Relaxed point defects in Y3CaInMgSe8 (Pmc21)

Each is one defect in a periodic cell, named by the atoms that it adds and removes. Nearby atoms may have rearranged, and its site needn't be the most stable one. Unless it was free, the lattice is the bulk crystal's, which may come from another functional.

Mg in place of one Y atom (Ca8In8Mg9Se64Y23, charge -1), relaxed in r2SCAN+rVV10:
112
Lattice="-8.2673 -13.6505 0 8.2673 -13.6505 0 -8.2673 0 14.1457" pbc="T T T"
Se 4.161 -10.218 1.047
Se -4.137 -17.055 1.051
Se 4.136 -17.05 1.056
Se -4.206 -10.195 1.065
Se 0.11 -23.609 1.155
Se 0.001 -16.841 1.207
Se -0.01 -9.997 1.207
Se -0.002 -3.186 1.212
In 0.079 -19.404 1.269
In -8.248 -12.478 1.307
In -0.003 -12.532 1.321
In -0.005 -5.729 1.316
Se 2.116 -20.599 2.307
Se -2.038 -20.527 2.342
Se -6.209 -13.722 2.375
Se -2.063 -13.722 2.373
Se 2.066 -13.713 2.37
Se 6.222 -13.694 2.361
Se -2.057 -6.891 2.4
Se 2.069 -6.894 2.375
Y -4.11 -18.743 3.344
Y -4.145 -11.878 3.312
Y 4.15 -11.896 3.339
Y -4.174 -5.115 3.333
Ca 0.033 -22.252 3.735
Ca -8.272 -15.435 3.788
Ca -0.001 -15.442 3.783
Ca 0.002 -8.617 3.791
Se -2.142 -23.994 4.682
Se -6.108 -17.183 4.674
Se -2.149 -17.182 4.694
Se 2.144 -17.183 4.687
Se -6.119 -10.357 4.694
Se -2.153 -10.355 4.684
Se 2.163 -10.352 4.679
Se -2.164 -3.535 4.67
Mg -4.126 -22.789 5.776
Se -4.137 -20.276 5.78
Mg -4.133 -15.963 5.769
Se -4.136 -13.451 5.769
Se 4.138 -13.45 5.771
Mg -4.136 -9.14 5.767
Se -4.138 -6.627 5.792
Mg -4.136 -2.315 5.761
Se -0.004 -20.427 6.036
Se -8.274 -13.599 6.046
Se 0.004 -13.599 6.041
Se -0.004 -6.768 6.038
Y -2.107 -18.763 7.044
Y -6.167 -18.749 7.032
Y -10.379 -11.916 7.034
Y -6.158 -11.933 7.031
Y -2.111 -11.933 7.029
Y 2.115 -11.922 7.033
Y -6.168 -5.107 7.034
Y -2.107 -5.094 7.027
Se -4.134 -23.889 8.129
Se -4.136 -17.066 8.125
Se -4.134 -10.244 8.123
Se -4.138 -3.413 8.121
Se -8.269 -17.299 8.313
Se -0.003 -17.297 8.302
Se -8.264 -10.469 8.295
Se -0.001 -10.465 8.28
In -8.267 -21.575 8.397
In -8.271 -14.758 8.398
In 0 -14.755 8.396
In -8.285 -7.926 8.394
Se -6.203 -20.394 9.434
Se -2.08 -20.411 9.45
Se -10.336 -13.576 9.444
Se 2.07 -13.579 9.439
Se -6.211 -6.754 9.448
Se -2.071 -6.747 9.441
Se -6.21 -13.574 9.454
Se -2.058 -13.572 9.454
Y -12.403 -15.392 10.437
Y -4.133 -15.392 10.435
Y -4.132 -8.565 10.432
Y -4.189 -22.234 10.5
Ca -8.261 -18.72 10.915
Ca -8.29 -11.846 10.885
Ca 0.037 -11.833 10.889
Ca -8.282 -5.05 10.886
Se -2.159 -10.125 11.736
Se -6.155 -23.73 11.817
Se -2.165 -16.95 11.766
Se -10.422 -16.945 11.755
Se -6.111 -16.939 11.757
Se -10.453 -10.133 11.79
Se -6.113 -10.118 11.761
Se -6.116 -3.297 11.76
Mg -12.4 -18.166 12.845
Mg -4.126 -11.328 12.847
Se -4.205 -20.694 12.896
Mg -4.145 -18.195 12.853
Se -12.398 -13.845 12.858
Se -4.135 -13.842 12.856
Mg -12.476 -11.31 12.889
Se -4.117 -7.025 12.856
Se -8.161 -20.592 13.111
Se -8.265 -13.705 13.117
Se -0.001 -13.705 13.115
Se -8.283 -6.898 13.123
Y -10.296 -22.192 14.088
Mg -6.13 -22.199 14.083
Y -14.431 -15.36 14.112
Y -10.371 -15.374 14.111
Y -6.161 -15.376 14.111
Y -2.106 -15.363 14.112
Y -10.46 -8.541 14.133
Y -6.154 -8.543 14.111

Ca in place of one Y atom (Ca9In8Mg8Se64Y23, charge -1), relaxed in r2SCAN+rVV10:
112
Lattice="-8.2673 -13.6505 0 8.2673 -13.6505 0 -8.2673 0 14.1457" pbc="T T T"
Se 4.133 -17.059 1.043
Se -4.134 -10.233 1.036
Se -4.135 -17.042 1.054
Se 4.134 -10.229 1.066
Se 0.004 -23.648 1.226
Se 0.001 -16.835 1.211
Se -0.007 -9.998 1.227
Se -0.003 -3.184 1.211
In -0.004 -19.377 1.316
In -8.269 -12.534 1.306
In 0.001 -12.535 1.306
In 0.004 -5.726 1.317
Se -2.055 -20.557 2.377
Se 2.069 -20.549 2.367
Se -6.21 -13.724 2.365
Se -2.059 -13.724 2.364
Se 2.059 -13.724 2.366
Se 6.207 -13.723 2.365
Se -2.07 -6.898 2.366
Se 2.054 -6.907 2.379
Y -4.134 -18.75 3.332
Y -4.135 -11.912 3.338
Y 4.133 -11.906 3.338
Y -4.134 -5.083 3.352
Ca -0.002 -22.262 3.795
Ca -8.269 -15.443 3.794
Ca 0 -15.443 3.794
Ca 0 -8.612 3.796
Se -2.161 -24.009 4.681
Se -6.109 -17.187 4.669
Se -2.16 -17.187 4.669
Se 2.158 -17.181 4.68
Se -6.114 -10.359 4.654
Se -2.155 -10.36 4.653
Se 2.16 -10.359 4.682
Se -2.159 -3.53 4.68
Mg -4.134 -22.784 5.767
Se -4.134 -20.272 5.773
Mg -4.134 -15.964 5.753
Se -4.134 -13.458 5.76
Se 4.134 -13.445 5.773
Mg -4.134 -9.15 5.762
Se -4.135 -6.629 5.778
Mg -4.134 -2.308 5.762
Se -0.014 -20.416 6.025
Se -8.268 -13.587 6.027
Se -0.001 -13.587 6.027
Se 0.012 -6.766 6.025
Y -6.164 -18.751 7.026
Y -2.104 -18.75 7.026
Y -10.37 -11.93 7.032
Y -6.148 -11.911 7.021
Y -2.12 -11.911 7.021
Y 2.103 -11.931 7.032
Y -6.174 -5.117 7.04
Y -2.095 -5.117 7.04
Se -4.134 -23.895 8.116
Se -4.134 -17.061 8.109
Se -4.134 -10.269 8.081
Se -4.134 -3.42 8.108
Se -8.26 -17.28 8.276
Se -0.006 -17.28 8.277
Se -8.271 -10.458 8.274
Se 0.004 -10.459 8.274
In -8.271 -21.564 8.392
In -8.267 -14.744 8.376
In -0.001 -14.744 8.376
In -8.265 -7.913 8.392
Se -6.187 -20.394 9.434
Se -2.081 -20.393 9.435
Se -10.333 -13.578 9.442
Se -6.201 -13.575 9.428
Se -2.066 -13.575 9.429
Se 2.065 -13.578 9.441
Se -6.245 -6.706 9.442
Se -2.025 -6.707 9.443
Y -4.134 -22.21 10.417
Y -12.401 -15.398 10.417
Y -4.134 -15.383 10.42
Ca -4.136 -8.557 10.421
Ca -8.267 -18.683 10.857
Ca -8.257 -11.853 10.866
Ca -0.011 -11.853 10.866
Ca -8.269 -5.032 10.858
Se -6.11 -23.765 11.748
Se -6.111 -16.941 11.75
Se -2.159 -16.941 11.75
Se -10.427 -10.115 11.748
Se -10.428 -16.943 11.756
Se -6.157 -10.169 11.815
Se -2.114 -10.17 11.813
Se -6.109 -3.292 11.756
Mg -4.135 -18.163 12.835
Se -12.401 -13.849 12.846
Mg -12.402 -11.336 12.831
Mg -4.135 -11.324 12.836
Se -4.134 -20.676 12.852
Mg -12.402 -18.177 12.853
Se -4.134 -13.85 12.854
Se -4.134 -7.012 12.923
Se -8.265 -20.526 13.11
Se -8.271 -13.71 13.109
Se 0.003 -13.71 13.108
Se -8.269 -6.875 13.111
Y -10.383 -22.214 14.076
Y -6.167 -22.198 14.102
Y -14.43 -15.372 14.104
Y -10.373 -15.372 14.103
Y -6.161 -15.371 14.1
Y -2.108 -15.37 14.101
Y -6.152 -8.563 14.078
Y -10.368 -8.547 14.101
